Relaxed structures: Fm-3m K2S(110) on I-42d CuInSe2(101)

3 cells of K2S(110) on 3 of CuInSe2(101), with [001] along [11-1]; the film is strained by +1.5% and −3.6% in the plane and +0.8% along its normal. The learned potential PET-MAD placed the film on the substrate, for up to three pairs of terminations. DFT then relaxed up to 6 Å on each side of the interface, with the rest of the substrate held and the rest of the film rigid, and the same atoms of each slab alone.

The interface (30 Cu, 30 In, 42 K, 21 S and 60 Se atoms), relaxed in r2SCAN+rVV10:
183
Lattice="-2.893 6.4874 0 -14.4651 -6.4874 0 0 0 56" pbc="T T F"
Se -12.857 -4.429 6.549
Se -9.964 2.059 6.549
Se -4.178 2.059 6.549
Cu -14.464 -5.808 7.323
Cu -11.571 0.68 7.323
Cu -5.785 0.68 7.323
Cu -14.17 -3.112 7.918
Cu -8.384 -3.112 7.918
Cu -5.491 3.376 7.918
Se -13.161 -0.758 8.097
Se -7.375 -0.758 8.097
Se -4.482 5.729 8.097
In -11.69 -5.101 8.741
In -8.797 1.387 8.741
In -3.011 1.387 8.741
Se -15.82 -3.203 9.556
Se -10.034 -3.203 9.556
Se -7.141 3.284 9.556
In -11.594 -1.179 10.145
In -5.808 -1.179 10.145
In -2.915 5.309 10.145
Se -13.01 -5.686 10.947
Se -10.117 0.802 10.947
Se -4.331 0.802 10.947
Cu -14.465 -3.834 11.439
Cu -8.679 -3.834 11.439
Cu -5.786 2.654 11.439
Se -13.193 -1.889 12.086
Se -7.407 -1.889 12.086
Se -4.514 4.598 12.086
Cu -14.465 0.055 12.734
Cu -8.679 0.055 12.734
Cu -2.893 0.055 12.734
Se -13.019 1.922 13.225
Se -7.233 1.922 13.225
Se -1.447 1.921 13.225
In -11.572 -2.544 14.029
In -5.786 -2.544 14.029
In -2.893 3.944 14.029
Se -15.737 -0.599 14.676
Se -9.951 -0.599 14.676
Se -4.165 -0.599 14.676
In -14.465 -5.142 15.323
In -11.572 1.345 15.323
In -5.786 1.345 15.323
Se -13.019 -3.12 16.127
Se -7.233 -3.12 16.127
Se -4.34 3.368 16.127
Cu -14.465 -1.253 16.618
Cu -8.679 -1.253 16.618
Cu -2.893 -1.253 16.618
Se -13.193 0.691 17.265
Se -7.407 0.691 17.265
Se -1.621 0.691 17.265
Cu -11.572 -3.852 17.913
Cu -8.679 2.635 17.913
Cu -2.893 2.635 17.913
Se -15.912 -1.986 18.404
Se -10.126 -1.986 18.404
Se -7.233 4.502 18.404
In -14.465 -6.451 19.207
In -11.572 0.037 19.207
In -5.786 0.037 19.207
Se -12.844 -4.506 19.855
Se -9.951 1.981 19.855
Se -4.165 1.981 19.855
In -14.465 -2.562 20.502
In -8.679 -2.562 20.502
In -5.786 3.926 20.502
Se -13.019 -0.54 21.306
Se -7.233 -0.54 21.306
Se -1.447 -0.54 21.306
Cu -11.572 -5.16 21.797
Cu -8.679 1.327 21.797
Cu -2.893 1.327 21.797
Se -10.3 -3.216 22.444
Se -7.407 3.271 22.444
Se -1.621 3.271 22.444
Cu -11.572 -1.272 23.092
Cu -5.786 -1.272 23.092
Cu -2.893 5.216 23.092
Se -15.912 0.595 23.583
Se -10.126 0.595 23.583
Se -4.34 0.595 23.583
In -14.465 -3.87 24.386
In -8.679 -3.87 24.386
In -5.786 2.617 24.386
Se -12.844 -1.926 25.034
Se -7.058 -1.926 25.034
Se -4.165 4.561 25.034
In -14.465 0.018 25.681
In -8.679 0.018 25.681
In -2.893 0.018 25.681
Se -10.083 -4.476 26.494
Se -1.481 2.044 26.494
Se -7.261 2.06 26.461
Cu -11.54 -2.592 27.009
Cu -5.811 -2.571 27.027
Cu -2.934 3.905 27.02
Se -16.119 -0.609 27.578
Se -10.265 -0.634 27.631
Se -4.538 -0.595 27.599
Cu -5.813 1.358 28.235
Cu -14.764 -5.369 28.4
Cu -11.6 1.322 28.382
Se -13.191 -3.475 28.559
Se -4.408 3.218 28.804
Se -10.057 3.108 28.88
In -14.393 -1.314 29.406
In -8.478 -1.207 29.492
In -2.914 -1.199 29.566
In -10.969 -3.827 29.729
Se -7.005 0.737 30.217
Se -12.728 0.464 30.332
Se -1.438 0.746 30.473
In -3.093 2.756 31.035
In -8.691 2.507 31.125
Se -10.13 -2.033 31.31
Se -15.959 -1.75 31.296
Se -4.498 -1.78 31.494
K -5.907 0.4 33.239
K -12.464 2.076 33.445
S -3.884 2.86 33.401
S -9.175 1.746 33.469
K -16.919 -0.122 33.654
K -15.05 -3.297 33.789
K -10.954 -0.867 34.005
S -13.909 -0.512 34.305
K -6.801 3.663 34.257
S -5.091 -0.732 36.342
K -8.204 -0.066 36.321
K -3.396 1.916 36.292
K -9.818 3.148 36.297
S -14.807 -5.037 36.427
S -9.906 -2.689 36.38
K -4.766 5.306 36.433
K -13.085 -2.301 36.546
K -14.555 1.15 36.603
K -15.474 -3.359 39.016
K -10.652 -1.196 39.016
S -13.786 -0.656 39.016
K -16.92 -0.115 39.016
K -5.83 0.966 39.016
S -8.964 1.507 39.016
K -12.098 2.047 39.016
S -4.143 3.669 39.016
K -7.277 4.21 39.016
S -14.75 -4.981 41.641
S -9.929 -2.818 41.641
K -13.063 -2.277 41.641
S -5.107 -0.656 41.641
K -8.241 -0.115 41.641
K -14.509 0.966 41.641
K -3.419 2.047 41.641
K -9.688 3.129 41.641
K -4.866 5.291 41.641
K -15.474 -3.359 44.265
K -10.652 -1.196 44.265
S -13.786 -0.656 44.265
K -16.92 -0.115 44.265
K -5.83 0.966 44.265
S -8.964 1.507 44.265
K -12.098 2.047 44.265
S -4.143 3.669 44.265
K -7.277 4.21 44.265
K -13.055 -2.299 46.836
K -8.233 -0.137 46.836
K -14.513 0.983 46.841
K -3.412 2.025 46.836
K -9.692 3.145 46.841
K -4.87 5.308 46.841
S -14.751 -4.984 46.939
S -9.93 -2.821 46.939
S -5.108 -0.659 46.939
S -13.788 -0.665 49.34
S -8.966 1.498 49.34
S -4.144 3.66 49.34
K -15.513 -3.259 49.48
K -10.692 -1.097 49.48
K -16.878 -0.225 49.479
K -5.87 1.066 49.48
K -12.057 1.938 49.479
K -7.235 4.1 49.479

The strained slab of Fm-3m K2S(110) alone (42 K and 21 S atoms), relaxed in r2SCAN+rVV10:
63
Lattice="-2.893 6.4874 0 -14.4651 -6.4874 0 0 0 28.8" pbc="T T F"
K -15.514 -3.259 6.564
K -10.692 -1.096 6.564
K -16.879 -0.225 6.561
K -5.87 1.066 6.564
K -12.057 1.937 6.561
K -7.236 4.099 6.561
S -13.787 -0.665 6.701
S -8.965 1.498 6.701
S -4.144 3.66 6.701
S -14.752 -4.985 9.101
S -9.93 -2.823 9.101
S -5.108 -0.66 9.101
K -13.056 -2.301 9.204
K -8.234 -0.138 9.204
K -14.515 0.982 9.199
K -3.413 2.024 9.204
K -9.693 3.144 9.199
K -4.871 5.307 9.199
K -15.474 -3.361 11.776
K -10.652 -1.198 11.776
S -13.786 -0.658 11.776
K -16.92 -0.117 11.776
K -5.83 0.964 11.776
S -8.964 1.505 11.776
K -12.099 2.045 11.776
S -4.143 3.667 11.776
K -7.277 4.208 11.776
S -14.75 -4.983 14.401
S -9.929 -2.82 14.401
K -13.063 -2.28 14.401
S -5.107 -0.658 14.401
K -8.241 -0.117 14.401
K -14.509 0.964 14.401
K -3.419 2.045 14.401
K -9.688 3.126 14.401
K -4.866 5.289 14.401
K -15.474 -3.361 17.025
K -10.652 -1.198 17.025
S -13.786 -0.658 17.025
K -16.92 -0.117 17.025
K -5.83 0.964 17.025
S -8.964 1.505 17.025
K -12.099 2.045 17.025
S -4.143 3.667 17.025
K -7.277 4.208 17.025
K -13.055 -2.302 19.596
K -8.234 -0.139 19.596
K -14.513 0.981 19.601
K -3.412 2.023 19.596
K -9.692 3.143 19.601
K -4.87 5.306 19.601
S -14.751 -4.986 19.699
S -9.93 -2.824 19.699
S -5.108 -0.661 19.699
S -13.788 -0.667 22.1
S -8.966 1.496 22.1
S -4.144 3.658 22.1
K -15.513 -3.261 22.239
K -10.692 -1.099 22.239
K -16.879 -0.227 22.239
K -5.87 1.064 22.239
K -12.057 1.936 22.239
K -7.235 4.098 22.239

The interface (30 Cu, 30 In, 42 K, 21 S and 60 Se atoms), relaxed in r2SCAN+rVV10:
183
Lattice="-2.893 6.4874 0 -14.4651 -6.4874 0 0 0 56" pbc="T T F"
Se -13.08 -0.687 6.684
Se -7.294 -0.687 6.684
Se -4.401 5.8 6.684
Se -15.65 -3.128 7.852
Se -9.864 -3.128 7.852
Se -6.971 3.359 7.852
In -14.028 1.174 8.059
In -8.242 1.174 8.059
In -2.456 1.174 8.059
In -11.549 -1.331 8.626
In -5.763 -1.331 8.626
In -2.87 5.156 8.626
Se -13.145 -5.708 9.587
Se -10.252 0.78 9.587
Se -4.466 0.78 9.587
Cu -14.609 -3.773 9.909
Cu -8.823 -3.773 9.909
Cu -5.93 2.715 9.909
Se -13.173 -1.92 10.621
Se -7.387 -1.92 10.621
Se -4.494 4.567 10.621
Cu -14.447 0.029 11.25
Cu -8.661 0.029 11.25
Cu -2.875 0.029 11.25
Se -13.031 1.921 11.778
Se -7.245 1.921 11.778
Se -1.458 1.921 11.778
In -11.572 -2.544 12.572
In -5.786 -2.544 12.572
In -2.893 3.944 12.572
Se -15.737 -0.599 13.22
Se -9.951 -0.599 13.22
Se -4.165 -0.599 13.22
In -14.465 -5.142 13.867
In -11.572 1.345 13.867
In -5.786 1.345 13.867
Se -13.019 -3.12 14.671
Se -7.233 -3.12 14.671
Se -4.34 3.368 14.671
Cu -14.465 -1.253 15.162
Cu -8.679 -1.253 15.162
Cu -2.893 -1.253 15.162
Se -13.193 0.691 15.809
Se -7.407 0.691 15.809
Se -1.621 0.691 15.809
Cu -11.572 -3.852 16.457
Cu -8.679 2.635 16.457
Cu -2.893 2.635 16.457
Se -15.912 -1.986 16.948
Se -10.126 -1.986 16.948
Se -7.233 4.502 16.948
In -14.465 -6.451 17.751
In -11.572 0.037 17.751
In -5.786 0.037 17.751
Se -12.844 -4.506 18.399
Se -9.951 1.981 18.399
Se -4.165 1.981 18.399
In -14.465 -2.562 19.046
In -8.679 -2.562 19.046
In -5.786 3.926 19.046
Se -13.019 -0.54 19.85
Se -7.233 -0.54 19.85
Se -1.447 -0.54 19.85
Cu -11.572 -5.16 20.341
Cu -8.679 1.327 20.341
Cu -2.893 1.327 20.341
Se -10.3 -3.216 20.988
Se -7.407 3.271 20.988
Se -1.621 3.271 20.988
Cu -11.572 -1.272 21.635
Cu -5.786 -1.272 21.635
Cu -2.893 5.216 21.635
Se -15.912 0.595 22.126
Se -10.126 0.595 22.126
Se -4.34 0.595 22.126
In -14.465 -3.87 22.93
In -8.679 -3.87 22.93
In -5.786 2.617 22.93
Se -12.844 -1.926 23.578
Se -7.058 -1.926 23.578
Se -4.165 4.561 23.578
In -14.465 0.018 24.225
In -8.679 0.018 24.225
In -2.893 0.018 24.225
Se -10.126 -4.447 25.029
Se -7.233 2.041 25.029
Se -1.447 2.041 25.029
Cu -11.572 -2.58 25.52
Cu -5.786 -2.58 25.52
Cu -2.893 3.907 25.52
Se -16.086 -0.636 26.167
Se -10.3 -0.636 26.167
Se -4.514 -0.636 26.167
Cu -14.408 -5.149 26.745
Cu -11.56 1.323 26.83
Cu -5.859 1.248 26.872
Se -4.383 3.13 27.224
Se -13.076 -3.238 27.264
Se -10.079 3.162 27.34
In -8.732 -1.377 28.122
In -14.45 -1.19 28.106
In -5.795 5.124 28.136
Se -1.198 0.572 28.624
Se -12.969 0.863 28.746
Se -7.143 0.573 28.803
In -2.818 2.542 29.21
In -11.758 -3.713 29.454
In -8.831 2.517 29.582
Cu -5.252 -0.061 30.006
Se -15.868 -1.938 30.182
Se -10.336 -1.59 30.189
Cu -16.851 0.218 30.176
Cu -11.152 0.652 30.255
Se -7.049 4.321 30.361
Se -4.019 1.526 31.177
Se -13.036 -4.601 31.526
Se -10.543 2.517 31.558
Cu -14.428 -2.734 31.937
Cu -5.612 3.179 31.89
Cu -8.78 -1.943 32.1
K -13.124 0.735 33.077
K -6.091 -0.359 33.317
K -3.309 5.432 33.326
S -9.239 -0.459 33.621
K -11.583 -2.518 33.713
K -2.147 2.131 33.761
K -8.265 2.57 33.824
S -14.699 -1.808 33.883
S -5.254 2.845 34.033
K -10.531 1.535 36.093
S -10.719 -4.252 36.178
S -1.186 0.353 36.184
K -13.861 -3.589 36.291
S -5.92 -2.011 36.267
K -15.433 -0.277 36.335
K -4.415 0.831 36.268
K -8.924 -1.681 36.373
K -5.77 4.28 36.538
K -11.5 -2.523 38.882
S -14.634 -1.983 38.882
K -6.678 -0.361 38.882
S -9.812 0.18 38.882
K -12.946 0.721 38.882
K -1.856 1.802 38.882
S -4.99 2.342 38.882
K -8.124 2.883 38.882
K -3.303 5.045 38.882
S -10.776 -4.145 41.507
K -13.91 -3.604 41.507
S -5.955 -1.983 41.507
K -9.089 -1.442 41.507
K -15.357 -0.361 41.507
S -1.133 0.18 41.507
K -4.267 0.721 41.507
K -10.535 1.802 41.507
K -5.714 3.964 41.507
K -11.5 -2.523 44.132
S -14.634 -1.983 44.132
K -6.678 -0.361 44.132
S -9.812 0.18 44.132
K -12.946 0.721 44.132
K -1.856 1.802 44.132
S -4.99 2.342 44.132
K -8.124 2.883 44.132
K -3.303 5.045 44.132
K -13.903 -3.626 46.703
K -9.081 -1.464 46.703
K -15.361 -0.344 46.708
K -4.259 0.699 46.703
K -10.539 1.819 46.708
K -5.718 3.981 46.708
S -10.777 -4.148 46.806
S -5.956 -1.986 46.806
S -1.134 0.177 46.806
S -14.635 -1.991 49.207
S -9.814 0.171 49.207
S -4.992 2.333 49.207
K -11.539 -2.423 49.346
K -6.718 -0.261 49.346
K -12.904 0.611 49.346
K -1.896 1.901 49.346
K -8.083 2.773 49.346
K -3.261 4.936 49.346
